Relaxed point defects in NaRuO4 (I41/a)

Each is one defect in a periodic cell, named by the atoms that it adds and removes. Nearby atoms may have rearranged, and its site needn't be the most stable one. Unless it was free, the lattice is the bulk crystal's, which may come from another functional.

One O vacancy (Na10O39Ru10, net moment 0.4 μB), relaxed in r2SCAN:
59
Lattice="-7.8308 -2.6103 5.9129 -15.6616 -5.2206 0 -5.2205 -10.4412 0" pbc="T T T"
O -14.422 -8.534 0.464
O -9.059 -8.392 0.519
O -6.485 -4.699 0.497
O -3.907 -3.259 0.523
O -19.552 -13.677 0.554
O -16.999 -9.961 0.572
O -6.282 -10.045 0.569
O -11.765 -4.784 0.587
O -9.217 -3.247 0.638
O -11.277 -10.003 0.723
Na -13.047 -6.773 1.329
Ru -15.674 -9.253 1.416
Na -7.779 -6.539 1.413
Ru -5.218 -3.948 1.393
Ru -20.751 -14.455 1.523
Na -18.315 -11.788 1.541
Ru -10.53 -3.975 1.483
Na -2.556 -1.401 1.486
Na -13.052 -11.844 1.556
Ru -10.023 -8.975 1.845
O -21.571 -13.186 2.346
O -14.913 -10.511 2.325
O -16.527 -13.175 2.39
O -20.19 -10.423 2.36
O -16.342 -7.979 2.365
O -14.671 -5.201 2.432
O -5.935 -2.718 2.373
O -11.265 -7.923 2.48
O -9.875 -5.202 2.509
O -9.422 -10.423 2.71
O -8.724 -8.094 3.195
O -22.546 -15.764 3.436
O -7.207 -5.201 3.401
O -12.294 -10.499 3.511
O -17.459 -10.412 3.52
O -18.991 -7.977 3.502
O -13.796 -7.962 3.476
O -13.834 -13.125 3.552
O -19.119 -12.814 3.758
Ru -23.618 -14.647 4.202
Na -21.135 -11.722 4.277
Na -26.101 -17.08 4.413
Ru -13.031 -9.213 4.384
Na -15.53 -6.505 4.45
Ru -7.862 -3.971 4.425
Na -15.64 -11.813 4.468
Ru -18.25 -9.203 4.461
Na -10.351 -6.647 4.472
O -22.52 -13.632 5.108
Ru -18.597 -13.631 5.192
O -19.523 -9.998 5.302
O -14.276 -9.945 5.328
O -22.182 -8.522 5.279
O -24.731 -15.248 5.374
O -16.873 -13.723 5.383
O -11.806 -8.469 5.352
O -17.043 -8.399 5.394
O -9.073 -4.756 5.367
O -19.472 -15.11 5.516
